Relaxed surfaces of Ca2PbSnSi2O10 (P-1)

Miller indices refer to the conventional cell with roughly a = 5.6 Å, b = 5.6 Å, c = 7.2 Å, alpha = 103.5°, beta = 103.5°, gamma = 106.6°. A slab's termination, or an adsorbate's site, needn't be the most stable one. Unless it was free, the lattice is the bulk crystal's, which may come from another functional.

A (110) slab (8 Ca, 40 O, 4 Pb, 8 Si and 4 Sn atoms), relaxed in r2SCAN:
64
Lattice="7.2643 0 0 0.0213 8.9934 0 0 0 26.4742" pbc="T T F"
O 5.656 0.685 7.669
O 0.484 2.5 7.808
O 1.753 8.114 7.77
O 6.522 5.37 8.111
O 4.036 6.5 8.072
O 3.015 3.666 8.249
Ca 6.685 7.759 8.309
Ca 2.428 1.257 8.54
Si 6.465 1.718 8.548
Pb 1.042 4.377 8.649
Sn 4.685 4.696 8.695
Si 2.754 7.303 8.729
O 5.552 2.905 9.25
O 0.086 0.806 9.636
O 1.845 6.174 9.551
O 3.394 8.45 9.721
O 0.709 3.824 10.72
O 4.585 5.091 10.664
O 6.398 7.074 10.772
O 2.618 1.92 11.008
O 5.154 0.918 11.546
Pb 6.995 0.034 11.641
Ca 5.585 3.137 11.636
Si 5.274 6.229 11.626
Sn 3.355 0.069 11.67
Si 1.548 2.871 11.786
Ca 1.224 5.946 11.824
O 1.596 8.181 11.87
O 4.183 7.226 12.302
O 0.389 1.981 12.532
O 6.131 5.311 12.693
O 2.221 3.963 12.793
O 3.267 0.659 13.681
O 6.642 8.305 13.782
O 5.098 2.642 13.943
O 1.325 6.389 14.173
O 3.912 5.435 14.604
Si 3.94 1.751 14.688
Ca 4.285 7.67 14.651
Ca 7.166 1.486 14.838
Sn 2.132 4.553 14.805
Pb 5.756 4.589 14.833
Si 0.234 7.387 14.849
O 0.334 3.704 14.929
O 2.869 2.702 15.466
O 6.375 6.542 15.703
O 4.778 0.799 15.754
O 0.923 8.524 15.81
O 5.402 3.817 16.838
O 2.115 5.166 16.753
O 3.663 7.441 16.923
O 7.2 1.717 17.224
Si 2.755 6.313 17.746
Pb 4.445 0.246 17.826
Sn 0.823 8.919 17.779
Si 6.286 2.904 17.926
Ca 3.06 3.365 17.934
O 2.472 0.956 18.225
Ca 6.088 5.857 18.165
O 1.473 7.116 18.402
O 6.251 8.246 18.363
O 5.004 2.123 18.666
O 3.756 5.502 18.704
O 7.096 3.938 18.805
